Relaxed crystal structures

CaNiN2 (C2/m), relaxed in r2SCAN:
{"group": "C2/m", "cell": {"a": 18.463, "b": 3.639, "c": 5.102, "beta": 95.24}, "sites": [["Ca", "2a", 0, 0, 0], ["Ca", "4i", 0.1415, 0, 0.5013], ["Ni", "2d", 0, 0.5, 0.5], ["Ni", "4i", 0.3716, 0, 0.9657], ["N", "4i", 0.2521, 0, 0.2775], ["N", "4i", 0.3033, 0, 0.1588], ["N", "4i", 0.4317, 0, 0.7239]]}

CaNiN2 (P4/mmm), relaxed in r2SCAN:
{"group": "P4/mmm", "cell": {"a": 3.478, "c": 4.697}, "sites": [["Ca", "1d", 0.5, 0.5, 0.5], ["Ni", "1a", 0, 0, 0], ["N", "2g", 0, 0, 0.3628]]}

CaNiN2 (Ibam), relaxed in r2SCAN:
{"group": "Ibam", "cell": {"a": 21.679, "b": 5.11, "c": 7.039}, "sites": [["Ca", "4a", 0, 0, 0.25], ["Ca", "8f", 0.3841, 0, 0.25], ["Ni", "4d", 0.5, 0, 0], ["Ni", "8j", 0.1145, 1.0142, 0], ["N", "8j", 0.0599, 0.2612, 0], ["N", "8j", 0.1708, 0.7911, 0], ["N", "8j", 0.2049, 0.6159, 0]]}

CaNiN2 (Pm), relaxed in r2SCAN:
{"group": "Pm", "cell": {"a": 7.189, "b": 3.502, "c": 7.169, "beta": 98.31}, "sites": [["Ca", "1a", 0.809, 0, 0.126], ["Ca", "1a", 0.1836, 0, 0.8581], ["Ca", "1a", 0.4732, 0, 0.4278], ["Ni", "1b", 0.1452, 0.5, 0.2092], ["Ni", "1b", 0.8391, 0.5, 0.778], ["Ni", "1b", 0.4544, 0.5, 0.0883], ["N", "1a", 0.4679, 0, 0.0833], ["N", "1b", -0.0131, 0.5, -0.0086], ["N", "1b", 0.2102, 0.5, 0.4411], ["N", "1b", 0.2778, 0.5, 0.6056], ["N", "1b", 0.7561, 0.5, 0.5512], ["N", "1b", 0.7377, 0.5, 0.382]]}

CaNiN2 (Pccm), relaxed in r2SCAN:
{"group": "Pccm", "cell": {"a": 36.919, "b": 5.042, "c": 7.017}, "sites": [["Ca", "2e", 0, 0, 0.25], ["Ca", "4j", 0.0676, 0.5, 0.25], ["Ca", "4i", 0.1355, 0, 0.25], ["Ca", "4j", 0.203, 0.5, 0.25], ["Ca", "4i", 0.2718, 0, 0.25], ["Ni", "2c", 0, 0.5, 0], ["Ni", "4q", 0.0675, 0.0016, 0], ["Ni", "4q", 0.135, 0.5046, 0], ["Ni", "4q", 0.2034, 0.0135, 0], ["Ni", "4q", 0.2705, 0.5181, 0], ["N", "4q", 0.0336, 0.252, 0], ["N", "4q", 0.1014, 0.7522, 0], ["N", "4q", 0.1687, 0.258, 0], ["N", "4q", 0.2383, 0.7677, 0], ["N", "4q", 0.3041, 0.2958, 0], ["N", "4q", 0.3243, 0.1195, 0], ["N", "4q", 0.3951, 0.5483, 0], ["N", "4q", 0.4173, 0.4049, 0], ["N", "4q", 0.4904, 0.9176, 0]]}
